Relaxed crystal structures

YCoPH (P4/nmm), relaxed in r2SCAN:
{"group": "P4/nmm", "origin": 2, "cell": {"a": 3.748, "c": 7.435}, "sites": [["Y", "2c", 0.25, 0.25, 0.3254], ["Co", "2a", 0.75, 0.25, 0], ["P", "2c", 0.25, 0.25, 0.8419], ["H", "2b", 0.75, 0.25, 0.5]]}

ScCo4P2 (P42/mnm), relaxed in r2SCAN:
{"group": "P4_2/mnm", "cell": {"a": 6.864, "c": 3.53}, "sites": [["Sc", "2b", 0, 0, 0.5], ["Co", "8i", 0.0786, 0.3368, 0], ["P", "4g", 0.2233, 0.7767, 0]]}

MgCo4P2 (P42/mnm), relaxed in r2SCAN:
{"group": "P4_2/mnm", "cell": {"a": 6.858, "c": 3.492}, "sites": [["Mg", "2b", 0, 0, 0.5], ["Co", "8i", 0.0735, 0.3336, 0], ["P", "4g", 0.2318, 0.7682, 0]]}

CoRuP (Pnma), relaxed in r2SCAN:
{"group": "Pnma", "cell": {"a": 6.018, "b": 3.713, "c": 6.769}, "sites": [["Ru", "4c", 0.8516, 0.25, 0.073], ["Co", "4c", 0.9765, 0.25, 0.652], ["P", "4c", 0.2393, 0.25, 0.112]]}

CoRuP (Pnma), relaxed in r2SCAN:
{"group": "Pnma", "cell": {"a": 5.715, "b": 3.673, "c": 6.631}, "sites": [["Co", "4c", 0.8616, 0.25, 0.0662], ["Ru", "4c", 0.9732, 0.25, 0.6653], ["P", "4c", 0.24, 0.25, 0.1201]]}

CoRuP (P-62m), relaxed in r2SCAN:
{"group": "P-62m", "cell": {"a": 5.741, "c": 3.668}, "sites": [["Co", "3f", 0.2541, 0, 0], ["Ru", "3g", 0.5993, 0, 0.5], ["P", "2c", "1/3", "2/3", 0], ["P", "1b", 0, 0, 0.5]]}

ReCo3P2 (Pmn21), relaxed in r2SCAN:
{"group": "Pmn2_1", "cell": {"a": 3.618, "b": 5.677, "c": 6.575}, "sites": [["Co", "2a", 0, 0.619, 0.066], ["Co", "2a", 0, 0.1008, 0.4355], ["Re", "2a", 0, 0.7124, 0.6698], ["Co", "2a", 0, 0.2215, 0.8279], ["P", "2a", 0, 0.9955, 0.1163], ["P", "2a", 0, 0.4854, 0.3748]]}

Co5Ru3P4 (Pm), relaxed in r2SCAN:
{"group": "Pm", "cell": {"a": 5.688, "b": 3.63, "c": 6.615, "beta": 90.66}, "sites": [["Co", "1a", 0.861, 0, 0.066], ["Co", "1a", 0.3669, 0, 0.4364], ["Co", "1b", 0.1383, 0.5, 0.9321], ["Co", "1b", 0.6475, 0.5, 0.5693], ["Co", "1a", 0.9868, 0, 0.6587], ["Ru", "1a", 0.4699, 0, 0.8355], ["Ru", "1b", 0.03, 0.5, 0.3407], ["Ru", "1b", 0.5269, 0.5, 0.1684], ["P", "1a", 0.2394, 0, 0.1219], ["P", "1a", 0.7478, 0, 0.3836], ["P", "1b", 0.7616, 0.5, 0.8822], ["P", "1b", 0.266, 0.5, 0.6252]]}

TcCo2RuP2 (Pmn21), relaxed in r2SCAN:
{"group": "Pmn2_1", "cell": {"a": 3.695, "b": 5.704, "c": 6.622}, "sites": [["Co", "2a", 0, 0.6134, 0.065], ["Co", "2a", 0, 0.1101, 0.4319], ["Tc", "2a", 0, 0.7245, 0.6668], ["Ru", "2a", 0, 0.2245, 0.8309], ["P", "2a", 0, 0.9908, 0.1163], ["P", "2a", 0, 0.4911, 0.3793]]}

CoRuP (P4/nmm), relaxed in r2SCAN:
{"group": "P4/nmm", "origin": 2, "cell": {"a": 3.543, "c": 5.654}, "sites": [["Co", "2a", 0.75, 0.25, 0], ["Ru", "2c", 0.25, 0.25, 0.3607], ["P", "2c", 0.25, 0.25, 0.7593]]}
